Relaxed structures from a DFT study of B at the coincidence interface of Ir(111) with two sheets of graphene

They can include metastable forms and reference structures, such as a clean host or a free molecule. Learned potentials proposed many of the starting structures, and made any amorphous part.

A periodic cell (C64Ir78), relaxed in r2SCAN+rVV10 with the first 45 atoms held:
142
Lattice="9.4881 2.3477 0 -6.7772 7.0431 0 0 0 21.2201" pbc="T T T"
C 3.05 2.923 15.639
C 5.421 3.511 15.639
C 4.066 3.901 15.63
C 3.727 5.27 15.639
C 1.017 0.967 15.684
C 3.389 1.554 15.655
C 5.76 2.142 15.655
C 0.678 2.336 15.676
C -0.678 2.728 15.681
C 8.132 2.728 15.684
C 1.695 3.314 15.655
C -1.017 4.097 15.677
C 7.792 4.097 15.676
C -2.373 4.488 15.678
C 6.437 4.489 15.655
C 1.356 4.683 15.658
C 0 5.075 15.678
C 2.372 5.661 15.655
C -2.712 5.858 15.677
C 6.098 5.858 15.658
C -4.067 6.249 15.681
C 4.743 6.248 15.655
C -0.339 6.445 15.677
C -1.695 6.837 15.678
C 2.033 7.031 15.676
C 0.677 7.423 15.681
C -4.405 7.619 15.676
C 4.404 7.618 15.676
C 3.049 8.009 15.684
C -2.033 8.207 15.658
C 0.338 8.793 15.676
C 2.71 9.379 15.696
Ir -1.356 2.334 19.129
Ir 1.353 2.339 19.13
Ir 4.063 2.337 19.133
Ir 6.775 2.333 19.13
Ir -2.71 4.682 19.129
Ir 0 4.686 19.129
Ir 2.712 4.686 19.133
Ir 5.422 4.681 19.133
Ir -4.069 7.033 19.129
Ir -1.358 7.031 19.129
Ir 1.357 7.033 19.129
Ir 4.069 7.032 19.13
Ir 2.71 9.379 19.128
Ir -0.002 1.554 0.081
Ir 2.708 1.554 0.081
Ir 5.42 1.554 0.08
Ir -1.357 3.902 0.079
Ir 1.354 3.903 0.08
Ir 4.065 3.903 0.082
Ir 6.777 3.902 0.081
Ir -5.424 6.251 0.081
Ir -2.713 6.25 0.079
Ir -0.001 6.251 0.079
Ir 2.71 6.252 0.081
Ir 5.42 6.25 0.08
Ir 1.354 8.598 0.081
Ir 1.354 0.772 2.283
Ir -2.712 3.12 2.281
Ir -0.002 3.119 2.281
Ir 2.709 3.119 2.282
Ir 5.421 3.119 2.282
Ir 8.131 3.119 2.283
Ir -4.067 5.467 2.281
Ir -1.357 5.467 2.28
Ir 1.354 5.467 2.281
Ir 4.065 5.467 2.282
Ir -2.712 7.815 2.281
Ir -0.001 7.815 2.281
Ir 2.71 7.815 2.283
Ir -1.357 2.335 4.508
Ir 1.354 2.335 4.508
Ir 4.065 2.335 4.507
Ir 6.776 2.335 4.508
Ir -2.712 4.683 4.506
Ir -0.002 4.683 4.506
Ir 2.709 4.683 4.507
Ir 5.42 4.683 4.507
Ir -4.068 7.03 4.508
Ir -1.357 7.03 4.507
Ir 1.354 7.031 4.508
Ir 4.065 7.031 4.508
Ir 2.709 9.378 4.509
Ir -0.002 1.553 6.71
Ir 2.709 1.552 6.708
Ir 5.42 1.551 6.708
Ir -1.357 3.901 6.708
Ir 1.353 3.901 6.708
Ir 4.065 3.9 6.707
Ir 6.776 3.9 6.709
Ir -5.422 6.248 6.71
Ir -2.712 6.247 6.708
Ir -0.002 6.247 6.708
Ir 2.71 6.248 6.709
Ir 5.422 6.248 6.708
Ir 1.354 8.595 6.71
Ir 1.352 0.773 8.88
Ir -2.711 3.116 8.879
Ir -0.002 3.121 8.88
Ir 2.708 3.122 8.876
Ir 5.418 3.116 8.876
Ir 8.13 3.117 8.88
Ir -4.067 5.465 8.88
Ir -1.358 5.466 8.882
Ir 1.355 5.469 8.879
Ir 4.068 5.466 8.876
Ir -2.717 7.814 8.879
Ir -0.004 7.813 8.88
Ir 2.711 7.814 8.88
C 0.97 0.954 12.334
C -0.386 1.345 12.333
C 1.987 1.932 12.349
C -0.725 2.714 12.33
C 8.085 2.715 12.332
C -2.082 3.106 12.33
C 6.729 3.107 12.346
C 0.292 3.692 12.331
C -2.42 4.475 12.326
C 6.39 4.475 12.348
C -3.776 4.866 12.331
C -0.047 5.061 12.327
C -1.403 5.453 12.317
C 2.325 5.648 12.348
C 0.969 6.039 12.331
C -4.114 6.236 12.331
C 4.696 6.235 12.347
C -5.469 6.627 12.333
C 3.341 6.626 12.344
C -1.741 6.824 12.329
C -3.097 7.215 12.334
C 0.631 7.41 12.33
C -0.725 7.802 12.334
C 3.002 7.996 12.331
C 1.646 8.388 12.332
C 3.342 1.541 12.352
C 5.713 2.129 12.351
C 4.358 2.519 12.362
C 1.648 3.301 12.35
C 4.019 3.888 12.368
C 2.664 4.279 12.36
C 5.034 4.866 12.358

A periodic cell (BC64Ir78), relaxed in r2SCAN+rVV10 with the first 45 atoms held:
143
Lattice="9.4881 2.3477 0 -6.7772 7.0431 0 0 0 21.2201" pbc="T T T"
C 3.05 2.923 15.639
C 5.421 3.511 15.639
C 4.066 3.901 15.63
C 3.727 5.27 15.639
C 1.017 0.967 15.684
C 3.389 1.554 15.655
C 5.76 2.142 15.655
C 0.678 2.336 15.676
C -0.678 2.728 15.681
C 8.132 2.728 15.684
C 1.695 3.314 15.655
C -1.017 4.097 15.677
C 7.792 4.097 15.676
C -2.373 4.488 15.678
C 6.437 4.489 15.655
C 1.356 4.683 15.658
C 0 5.075 15.678
C 2.372 5.661 15.655
C -2.712 5.858 15.677
C 6.098 5.858 15.658
C -4.067 6.249 15.681
C 4.743 6.248 15.655
C -0.339 6.445 15.677
C -1.695 6.837 15.678
C 2.033 7.031 15.676
C 0.677 7.423 15.681
C -4.405 7.619 15.676
C 4.404 7.618 15.676
C 3.049 8.009 15.684
C -2.033 8.207 15.658
C 0.338 8.793 15.676
C 2.71 9.379 15.696
Ir -1.356 2.334 19.129
Ir 1.353 2.339 19.13
Ir 4.063 2.337 19.133
Ir 6.775 2.333 19.13
Ir -2.71 4.682 19.129
Ir 0 4.686 19.129
Ir 2.712 4.686 19.133
Ir 5.422 4.681 19.133
Ir -4.069 7.033 19.129
Ir -1.358 7.031 19.129
Ir 1.357 7.033 19.129
Ir 4.069 7.032 19.13
Ir 2.71 9.379 19.128
Ir -0.002 1.555 0.08
Ir 2.708 1.556 0.082
Ir 5.42 1.556 0.079
Ir -1.357 3.901 0.077
Ir 1.355 3.903 0.079
Ir 4.065 3.903 0.083
Ir 6.776 3.9 0.082
Ir 5.42 6.25 0.079
Ir -5.423 6.251 0.08
Ir -2.714 6.252 0.077
Ir 0.001 6.251 0.077
Ir 2.712 6.252 0.082
Ir 1.354 8.598 0.081
Ir 1.352 0.772 2.282
Ir -2.709 3.12 2.279
Ir -0.002 3.12 2.277
Ir 2.705 3.122 2.283
Ir 5.421 3.115 2.283
Ir 8.133 3.119 2.282
Ir -4.067 5.469 2.277
Ir -1.357 5.468 2.277
Ir 1.353 5.471 2.279
Ir 4.07 5.47 2.283
Ir -2.714 7.812 2.279
Ir -0.001 7.815 2.277
Ir 2.71 7.818 2.282
Ir -1.356 2.337 4.509
Ir 1.352 2.334 4.508
Ir 4.077 2.34 4.49
Ir 6.78 2.335 4.508
Ir -2.713 4.684 4.505
Ir -0.001 4.683 4.505
Ir 2.707 4.672 4.49
Ir 5.412 4.693 4.489
Ir -4.067 7.03 4.509
Ir -1.356 7.032 4.505
Ir 1.353 7.032 4.509
Ir 4.064 7.035 4.508
Ir 2.71 9.379 4.516
Ir -0.003 1.544 6.72
Ir 2.719 1.562 6.678
Ir 5.424 1.555 6.708
Ir -1.359 3.895 6.706
Ir 1.355 3.897 6.709
Ir 4.065 3.901 6.708
Ir 6.764 3.905 6.677
Ir 2.713 6.238 6.679
Ir -5.43 6.255 6.72
Ir -2.717 6.254 6.706
Ir 0.005 6.25 6.706
Ir 5.417 6.251 6.708
Ir 1.363 8.599 6.72
Ir -2.71 3.107 8.87
Ir 2.706 3.111 8.87
Ir 5.428 3.119 8.87
Ir 0 3.156 8.878
Ir -4.038 5.447 8.879
Ir -1.358 5.467 8.875
Ir 1.362 5.475 8.87
Ir 4.06 5.474 8.87
Ir -2.725 7.818 8.87
Ir -0.034 7.798 8.879
Ir 1.377 0.792 8.961
Ir 8.1 3.13 8.959
Ir 2.715 7.783 8.962
B 2.704 9.382 10.273
C 9.473 2.347 12.184
C -0.358 1.385 12.344
C 2.017 1.955 12.347
C 4.39 2.541 12.341
C 3.033 2.932 12.336
C 6.763 3.129 12.346
C 5.409 3.52 12.336
C 2.694 4.304 12.342
C 5.069 4.891 12.342
C 3.711 5.284 12.337
C -5.421 6.646 12.346
C 3.373 6.652 12.348
C 1.667 8.4 12.346
C 2.36 0.584 12.367
C 4.729 1.173 12.362
C 7.099 1.756 12.361
C 0.659 2.35 12.36
C -2.048 3.132 12.371
C 0.322 3.719 12.367
C -1.033 4.109 12.372
C 7.779 4.112 12.365
C 1.34 4.695 12.362
C -3.74 4.89 12.369
C -1.371 5.477 12.366
C -2.725 5.868 12.373
C 6.084 5.868 12.362
C 0.999 6.063 12.373
C -0.355 6.455 12.373
C 2.014 7.04 12.368
C -3.063 7.237 12.373
C 4.394 7.63 12.363
C -0.695 7.822 12.368

A periodic cell (BC64Ir77), relaxed in r2SCAN+rVV10 with the first 45 atoms held:
142
Lattice="9.4881 2.3477 0 -6.7772 7.0431 0 0 0 21.2201" pbc="T T T"
C 3.05 2.923 15.639
C 5.421 3.511 15.639
C 4.066 3.901 15.63
C 3.727 5.27 15.639
C 1.017 0.967 15.684
C 3.389 1.554 15.655
C 5.76 2.142 15.655
C 0.678 2.336 15.676
C -0.678 2.728 15.681
C 8.132 2.728 15.684
C 1.695 3.314 15.655
C -1.017 4.097 15.677
C 7.792 4.097 15.676
C -2.373 4.488 15.678
C 6.437 4.489 15.655
C 1.356 4.683 15.658
C 0 5.075 15.678
C 2.372 5.661 15.655
C -2.712 5.858 15.677
C 6.098 5.858 15.658
C -4.067 6.249 15.681
C 4.743 6.248 15.655
C -0.339 6.445 15.677
C -1.695 6.837 15.678
C 2.033 7.031 15.676
C 0.677 7.423 15.681
C -4.405 7.619 15.676
C 4.404 7.618 15.676
C 3.049 8.009 15.684
C -2.033 8.207 15.658
C 0.338 8.793 15.676
C 2.71 9.379 15.696
Ir -1.356 2.334 19.129
Ir 1.353 2.339 19.13
Ir 4.063 2.337 19.133
Ir 6.775 2.333 19.13
Ir -2.71 4.682 19.129
Ir 0 4.686 19.129
Ir 2.712 4.686 19.133
Ir 5.422 4.681 19.133
Ir -4.069 7.033 19.129
Ir -1.358 7.031 19.129
Ir 1.357 7.033 19.129
Ir 4.069 7.032 19.13
Ir 2.71 9.379 19.128
Ir -0.002 1.554 0.082
Ir 2.709 1.557 0.087
Ir 5.418 1.553 0.086
Ir -1.357 3.902 0.079
Ir 1.354 3.905 0.077
Ir 4.067 3.902 0.089
Ir 6.777 3.899 0.079
Ir -2.715 6.249 0.078
Ir 5.42 6.249 0.078
Ir -5.424 6.25 0.079
Ir -0.001 6.252 0.079
Ir 2.709 6.252 0.08
Ir 1.354 8.599 0.079
Ir 1.352 0.771 2.281
Ir -2.712 3.119 2.278
Ir -0.001 3.119 2.279
Ir 2.709 3.123 2.282
Ir 5.429 3.115 2.292
Ir 8.134 3.119 2.283
Ir -4.07 5.465 2.281
Ir -1.357 5.466 2.278
Ir 1.354 5.468 2.28
Ir 4.065 5.47 2.281
Ir -2.715 7.811 2.283
Ir 0.001 7.813 2.281
Ir 2.708 7.815 2.289
Ir -1.356 2.334 4.506
Ir 1.35 2.332 4.51
Ir 4.062 2.334 4.519
Ir 6.772 2.336 4.502
Ir -2.715 4.685 4.509
Ir 0.001 4.684 4.505
Ir 2.71 4.672 4.492
Ir 5.416 4.687 4.513
Ir -4.058 7.034 4.494
Ir -1.353 7.029 4.505
Ir 1.359 7.032 4.518
Ir 4.064 7.031 4.503
Ir 2.713 9.374 4.52
Ir -0.01 1.541 6.725
Ir 2.7 1.544 6.702
Ir 5.414 1.555 6.7
Ir -1.361 3.903 6.709
Ir 1.361 3.908 6.692
Ir 4.063 3.894 6.701
Ir 6.767 3.906 6.699
Ir -2.707 6.251 6.694
Ir 0.004 6.261 6.718
Ir 2.683 6.277 6.749
Ir 5.421 6.25 6.696
Ir 1.342 8.604 6.74
Ir -5.462 6.249 6.756
B 3.485 7.351 8.419
Ir 1.365 0.828 8.88
Ir -2.707 3.104 8.89
Ir 0.02 3.127 8.883
Ir 2.698 3.121 8.874
Ir 5.453 3.107 8.874
Ir 8.116 3.16 8.86
Ir 1.307 5.44 8.878
Ir 4.065 5.406 8.91
Ir -4.023 5.477 8.904
Ir -1.338 5.474 8.889
Ir -2.709 7.788 8.876
Ir -0.044 7.817 8.865
C -0.05 0.062 12.333
C 2.321 0.649 12.327
C 4.695 1.236 12.321
C -0.389 1.431 12.344
C -1.744 1.821 12.341
C 7.067 1.822 12.331
C 1.983 2.018 12.329
C 0.627 2.409 12.337
C 4.356 2.605 12.316
C 3 2.996 12.313
C -2.083 3.192 12.329
C 6.729 3.191 12.334
C -3.438 3.583 12.319
C 5.373 3.583 12.318
C 0.289 3.779 12.327
C -1.067 4.17 12.328
C 2.661 4.366 12.309
C 1.306 4.757 12.313
C -3.777 4.954 12.314
C 5.034 4.953 12.312
C -5.133 5.345 12.312
C 3.678 5.345 12.3
C -1.405 5.54 12.319
C -2.761 5.932 12.323
C 0.968 6.127 12.309
C -0.388 6.518 12.321
C -5.472 6.714 12.323
C 3.339 6.715 12.306
C 1.985 7.106 12.311
C -3.099 7.301 12.321
C -0.726 7.887 12.323
C 1.646 8.474 12.326

A periodic cell (BC64Ir78), relaxed in r2SCAN+rVV10 with the first 45 atoms held:
143
Lattice="9.4881 2.3477 0 -6.7772 7.0431 0 0 0 21.2201" pbc="T T T"
C 3.05 2.923 15.639
C 5.421 3.511 15.639
C 4.066 3.901 15.63
C 3.727 5.27 15.639
C 1.017 0.967 15.684
C 3.389 1.554 15.655
C 5.76 2.142 15.655
C 0.678 2.336 15.676
C -0.678 2.728 15.681
C 8.132 2.728 15.684
C 1.695 3.314 15.655
C -1.017 4.097 15.677
C 7.792 4.097 15.676
C -2.373 4.488 15.678
C 6.437 4.489 15.655
C 1.356 4.683 15.658
C 0 5.075 15.678
C 2.372 5.661 15.655
C -2.712 5.858 15.677
C 6.098 5.858 15.658
C -4.067 6.249 15.681
C 4.743 6.248 15.655
C -0.339 6.445 15.677
C -1.695 6.837 15.678
C 2.033 7.031 15.676
C 0.677 7.423 15.681
C -4.405 7.619 15.676
C 4.404 7.618 15.676
C 3.049 8.009 15.684
C -2.033 8.207 15.658
C 0.338 8.793 15.676
C 2.71 9.379 15.696
Ir -1.356 2.334 19.129
Ir 1.353 2.339 19.13
Ir 4.063 2.337 19.133
Ir 6.775 2.333 19.13
Ir -2.71 4.682 19.129
Ir 0 4.686 19.129
Ir 2.712 4.686 19.133
Ir 5.422 4.681 19.133
Ir -4.069 7.033 19.129
Ir -1.358 7.031 19.129
Ir 1.357 7.033 19.129
Ir 4.069 7.032 19.13
Ir 2.71 9.379 19.128
Ir -0.001 1.553 0.078
Ir 2.708 1.553 0.077
Ir 5.422 1.554 0.077
Ir -1.356 3.901 0.077
Ir 1.353 3.903 0.076
Ir 4.064 3.902 0.078
Ir 6.778 3.901 0.076
Ir -5.425 6.249 0.081
Ir -2.713 6.249 0.075
Ir 0 6.251 0.077
Ir 2.709 6.252 0.081
Ir 5.42 6.25 0.078
Ir 1.356 8.597 0.081
Ir 1.356 0.771 2.278
Ir -2.711 3.119 2.275
Ir -0.002 3.119 2.276
Ir 2.709 3.118 2.275
Ir 5.421 3.119 2.275
Ir 8.13 3.123 2.276
Ir -4.062 5.466 2.276
Ir -1.356 5.465 2.275
Ir 1.352 5.463 2.276
Ir 4.065 5.465 2.277
Ir -2.711 7.814 2.275
Ir -0.002 7.815 2.278
Ir 2.71 7.814 2.284
Ir -1.355 2.329 4.502
Ir 1.356 2.335 4.498
Ir 4.066 2.334 4.503
Ir 6.775 2.327 4.497
Ir -2.715 4.684 4.501
Ir 0.003 4.684 4.501
Ir 2.718 4.684 4.495
Ir 5.423 4.68 4.497
Ir -4.072 7.034 4.497
Ir -1.358 7.029 4.498
Ir 1.358 7.032 4.499
Ir 4.062 7.03 4.498
Ir 2.712 9.373 4.499
Ir 5.418 1.546 6.699
Ir -0.009 1.557 6.696
Ir 2.708 1.556 6.698
Ir -1.356 3.898 6.696
Ir 1.349 3.907 6.696
Ir 4.071 3.899 6.697
Ir 6.787 3.901 6.696
Ir -5.419 6.247 6.702
Ir -2.716 6.236 6.696
Ir -0.002 6.234 6.698
Ir 2.71 6.241 6.701
Ir 5.431 6.251 6.696
Ir 1.353 8.595 6.701
Ir 1.362 0.759 8.873
Ir -2.789 3.065 8.912
Ir 0.09 3.069 8.913
Ir 2.724 3.121 8.873
Ir 5.42 3.107 8.874
Ir 8.139 3.082 8.86
Ir -4.103 5.473 8.863
Ir 1.381 5.487 8.863
Ir 4.057 5.461 8.876
Ir -1.362 5.558 8.912
Ir -2.722 7.817 8.873
Ir 0 7.821 8.874
Ir 2.708 7.81 8.869
B -1.343 3.895 10.037
C -0.005 0.041 12.408
C 2.366 0.629 12.387
C 4.739 1.216 12.37
C -0.344 1.41 12.425
C -1.699 1.798 12.432
C 7.112 1.802 12.39
C 2.028 1.998 12.388
C 0.674 2.389 12.422
C 4.401 2.585 12.356
C 3.045 2.976 12.361
C -2.042 3.168 12.44
C 6.773 3.17 12.396
C -3.397 3.562 12.421
C 5.417 3.562 12.369
C 0.34 3.757 12.432
C -1.021 4.15 12.429
C 2.707 4.345 12.365
C 1.352 4.736 12.393
C -3.732 4.932 12.406
C 5.078 4.933 12.381
C -5.088 5.324 12.389
C 3.723 5.324 12.362
C -1.361 5.525 12.432
C -2.716 5.912 12.415
C 1.012 6.107 12.387
C -0.344 6.499 12.407
C -5.427 6.694 12.397
C 3.384 6.694 12.377
C 2.028 7.085 12.382
C -3.055 7.281 12.383
C -0.682 7.867 12.383
C 1.69 8.454 12.397
